Relaxed structures: Fm-3m Rb2TeCl6(100) on P63mc CdSe(11-20)

1 cell of Rb2TeCl6(100) on 1 of CdSe(11-20), with [01-1] along [0001]; the film is strained by +4.5% and −1.7% in the plane and −1.0% along its normal. The learned potential PET-MAD placed the film on the substrate, for up to three pairs of terminations. DFT then relaxed up to 6 Å on each side of the interface, with the rest of the substrate held and the rest of the film rigid, and the same atoms of each slab alone.

The interface (22 Cd, 24 Cl, 8 Rb, 22 Se and 4 Te atoms), relaxed in r2SCAN+rVV10:
80
Lattice="7.0487 0 0 0 7.4971 0 0 0 57.6" pbc="T T F"
Se 0.739 2.359 6.844
Se 4.264 5.131 6.844
Cd 3.142 2.926 7.54
Cd 6.669 4.565 7.538
Cd 7.027 1.241 9.085
Cd 3.5 6.252 9.084
Se 4.348 1.275 9.18
Se 0.823 6.218 9.179
Se 0.837 2.482 11.293
Se 4.361 5.013 11.294
Cd 3.493 2.511 11.359
Cd 7.017 4.984 11.36
Se 4.394 1.25 13.48
Cd 7.047 1.25 13.48
Se 0.87 6.248 13.48
Cd 3.523 6.248 13.48
Se 0.87 2.499 15.644
Cd 3.523 2.499 15.644
Se 4.394 4.998 15.644
Cd 7.047 4.998 15.644
Se 4.394 1.25 17.808
Cd 7.047 1.25 17.808
Se 0.87 6.248 17.808
Cd 3.523 6.248 17.808
Se 0.87 2.499 19.973
Cd 3.523 2.499 19.973
Se 4.394 4.998 19.973
Cd 7.047 4.998 19.973
Se 4.394 1.25 22.137
Cd 7.047 1.25 22.137
Se 0.87 6.248 22.137
Cd 3.523 6.248 22.137
Se 0.861 2.512 24.281
Cd 3.517 2.499 24.293
Se 4.363 5.011 24.341
Cd 7.014 5.003 24.262
Se 4.356 1.211 26.442
Cd 7.016 1.272 26.443
Se 0.862 6.268 26.425
Cd 3.533 6.175 26.61
Cd 6.643 4.597 27.952
Cd 3.34 2.685 28.388
Se 0.756 2.446 28.642
Se 4.297 5.053 28.849
Cl 3.666 0.784 30.286
Rb 6.895 0.151 30.838
Te 3.453 0.582 32.996
Cl 1.644 2.319 33.001
Cl 5.251 2.326 33.126
Cl 1.685 6.217 33.079
Cl 5.218 6.228 33.197
Rb 3.434 4.282 35.38
Cl 3.39 0.607 35.458
Cl 6.989 4.26 35.475
Rb 6.964 0.529 35.577
Cl 1.621 2.372 38.004
Cl 5.125 2.52 38.008
Te 6.974 4.279 38.003
Cl 1.77 6.041 38.002
Cl 5.281 6.191 38
Cl 3.448 0.526 40.49
Rb 6.974 0.53 40.491
Rb 3.449 4.281 40.538
Cl 6.974 4.281 40.54
Te 3.449 0.53 43.026
Cl 5.294 2.293 43.024
Cl 1.757 2.442 43.023
Cl 5.145 6.12 43.026
Cl 1.601 6.268 43.031
Rb 3.452 4.273 45.452
Cl 3.45 0.535 45.576
Rb 6.974 0.529 45.648
Cl 6.975 4.276 45.596
Cl 1.692 2.442 48.033
Cl 5.149 2.501 48.016
Cl 1.755 6.049 48.004
Cl 5.213 6.113 48.037
Te 6.977 4.279 48.119
Rb 3.45 4.278 50.161
Cl 6.979 4.283 50.731

The strained slab of Fm-3m Rb2TeCl6(100) alone (24 Cl, 8 Rb and 4 Te atoms), relaxed in r2SCAN+rVV10:
36
Lattice="7.0487 0 0 0 7.4971 0 0 0 33.6" pbc="T T F"
Cl 3.464 0.534 6.585
Rb 6.975 0.529 7.149
Te 3.456 0.523 9.199
Cl 1.681 2.348 9.284
Cl 5.27 2.306 9.308
Cl 1.641 6.229 9.291
Cl 5.234 6.196 9.285
Cl 3.455 0.518 11.721
Rb 3.46 4.277 11.659
Cl 6.98 4.269 11.744
Rb 6.989 0.525 11.862
Cl 1.627 2.364 14.288
Cl 5.131 2.512 14.292
Te 6.979 4.271 14.288
Cl 1.776 6.034 14.286
Cl 5.287 6.184 14.284
Cl 3.454 0.519 16.774
Rb 6.98 0.523 16.776
Rb 3.455 4.274 16.823
Cl 6.98 4.274 16.824
Te 3.455 0.523 19.31
Cl 5.3 2.285 19.309
Cl 1.763 2.435 19.307
Cl 5.151 6.113 19.311
Cl 1.607 6.261 19.315
Rb 3.458 4.266 21.736
Cl 3.456 0.527 21.86
Rb 6.98 0.522 21.932
Cl 6.981 4.269 21.88
Cl 1.698 2.435 24.318
Cl 5.155 2.494 24.3
Cl 1.761 6.042 24.288
Cl 5.219 6.105 24.321
Te 6.983 4.271 24.404
Rb 3.456 4.27 26.445
Cl 6.985 4.276 27.015
